Relaxed crystal structures

Li5Ba2Zr3N7 (R3m), relaxed in r2SCAN:
{"group": "R3m", "cell": {"a": 3.384, "c": 63.404}, "sites": [["N", "3a", 0, 0, 0], ["Li", "3a", 0, 0, 0.6666], ["Li", "3a", 0, 0, 0.3499], ["Li", "3a", 0, 0, 0.3168], ["Li", "3a", 0, 0, 0.0345], ["Li", "3a", 0, 0, 0.9655], ["N", "3a", 0, 0, 0.382], ["Zr", "3a", 0, 0, 0.7338], ["N", "3a", 0, 0, 0.0857], ["Ba", "3a", 0, 0, 0.4502], ["N", "3a", 0, 0, 0.1477], ["Zr", "3a", 0, 0, 0.833], ["N", "3a", 0, 0, 0.5182], ["Ba", "3a", 0, 0, 0.2162], ["N", "3a", 0, 0, 0.9143], ["Zr", "3a", 0, 0, 0.5995], ["N", "3a", 0, 0, 0.2847]]}

BaZrN2 (R-3m), no spin, relaxed in r2SCAN:
{"group": "R-3m", "cell": {"a": 3.415, "c": 18.908}, "sites": [["Ba", "3a", 0, 0, 0], ["Zr", "3b", 0, 0, 0.5], ["N", "6c", 0, 0, 0.2284]]}

BaMg3ThN4 (R-3m), relaxed in r2SCAN:
{"group": "R-3m", "cell": {"a": 3.787, "c": 68.118}, "sites": [["N", "6c", 0, 0, 0.6804], ["Th", "6c", 0, 0, 0.3561], ["N", "6c", 0, 0, 0.05], ["Mg", "6c", 0, 0, 0.7244], ["Mg", "6c", 0, 0, 0.0815], ["N", "6c", 0, 0, 0.7564], ["Ba", "6c", 0, 0, 0.4515], ["N", "6c", 0, 0, 0.1466], ["Mg", "6c", 0, 0, 0.8216]]}

LiBa2TiN3 (P4/nmm), relaxed in r2SCAN:
{"group": "P4/nmm", "origin": 2, "cell": {"a": 3.909, "c": 15.136}, "sites": [["N", "2a", 0.75, 0.25, 0], ["Li", "2b", 0.75, 0.25, 0.5], ["Ti", "2c", 0.25, 0.25, 0.0427], ["N", "2c", 0.25, 0.25, 0.1632], ["Ba", "2c", 0.25, 0.25, 0.8188], ["Ba", "2c", 0.25, 0.25, 0.3634], ["N", "2c", 0.25, 0.25, 0.5794]]}
